Relaxed point defects in Sr3Ga4O9 (P-1)

Each is one defect in a periodic cell, named by the atoms that it adds and removes. Nearby atoms may have rearranged, and its site needn't be the most stable one. Unless it was free, the lattice is the bulk crystal's, which may come from another functional.

One interstitial Li atom (Ga24LiO54Sr18, charge +1), loosely relaxed in r2SCAN:
97
Lattice="-8.9203 -7.7373 -0.0061 0.7408 -7.696 9.2726 -1.6747 7.7826 9.2763" pbc="T T T"
O -6.184 -5.69 1.533
Sr -7.933 -7.476 1.791
Ga -2.397 -1.325 1.829
O -1.517 -2.917 2.134
Ga -2.711 -4.254 2.487
O -8.806 -5.825 3.38
O -8.126 -9.253 3.476
O -4.15 -3.67 3.531
O -2.856 -0.77 3.551
Ga -4.271 -1.866 4.152
Sr -5.009 -6.047 4.305
Sr -2.816 1.672 4.268
Sr -1.009 -1.644 5.032
Ga -1.682 -5.785 5.102
Ga -8.454 -5.834 5.187
O -3.076 -6.934 5.67
O -0.961 0.793 5.736
O -6.826 -6.348 5.796
O -8.57 -4.045 5.798
O -1.862 -4.017 5.753
O -4.659 1.456 5.813
O -6.309 -9.861 5.949
O -3.904 -1.903 5.95
Ga -3.317 -3.435 6.768
Ga -1.121 4.25 6.806
O -4.499 -4.82 6.979
O -2.322 2.9 7.132
Ga -3.547 -6.357 7.39
O -6.867 -1.843 7.404
O -0.173 -1.848 7.401
Sr -7.037 -8.159 7.548
Sr -0.158 -4.341 7.524
Ga -1.414 1.323 7.464
O -6.646 -12.555 7.595
Sr -6.833 -4.395 7.632
Sr -4.868 -0.348 7.56
Sr -4.658 3.387 7.653
O -6.476 1.537 8.143
O -8.652 -6.205 8.199
O -1.877 -6.131 8.165
O -4.613 -7.526 8.31
O -9.218 0.069 8.302
O -2.472 0.129 8.392
O -5.079 -10.396 8.515
Ga -3.69 -9.155 8.51
O -9.495 -2.899 8.461
O -2.795 -2.875 8.459
Ga -8.251 -1.527 8.535
Ga -1.534 -1.502 8.536
Li -6.877 -12.577 9.523
Ga -8.276 -6.235 10.006
Ga -1.439 -6.221 9.965
O 0.083 -5.086 10.011
Ga -6.294 1.624 9.979
O -0.59 -7.887 10.131
O -6.922 -4.949 10.093
O -5.078 3.017 10.124
O -7.337 -7.855 10.215
O -3.32 -9.139 10.324
O -1.153 -1.562 10.346
O -5.306 0.05 10.307
O -7.931 -1.531 10.357
Sr -9.774 -3.358 10.902
Sr -3.022 -3.316 10.928
Sr -5.03 -10.868 10.977
Sr -4.905 -7.211 10.991
Sr -2.784 0.386 11.027
Ga -8.384 -9.102 11.069
O -9.68 -5.876 11.098
O -2.779 -5.795 11.099
Ga -6.301 -1.238 11.164
O -7.457 -10.703 11.255
O -5.349 -2.789 11.483
Ga -8.625 -12.048 11.721
Ga -6.49 -4.211 11.736
O -5.707 -5.61 12.635
O -1.19 -3.688 12.643
O -3.7 2.033 12.57
O -7.996 -3.711 12.699
O -5.151 -9.044 12.79
O -8.829 -8.579 12.807
O -2.974 -1.405 12.784
O -6.819 -0.736 12.895
Sr -8.844 -6.097 13.415
Ga -8.187 -1.961 13.406
Ga -1.343 -1.943 13.367
Sr -6.983 -9.326 14.329
Sr -4.851 -1.631 14.269
Ga -5.531 -5.71 14.461
O -7.015 -6.795 14.946
O -1.712 1.534 15.007
O -5.755 -3.976 15.19
O -1.041 -1.98 15.186
Ga -7.208 -3.425 16.198
O -4.022 -1.798 16.649
Ga -7.422 -6.403 16.708
Sr -1.978 -0.333 16.734
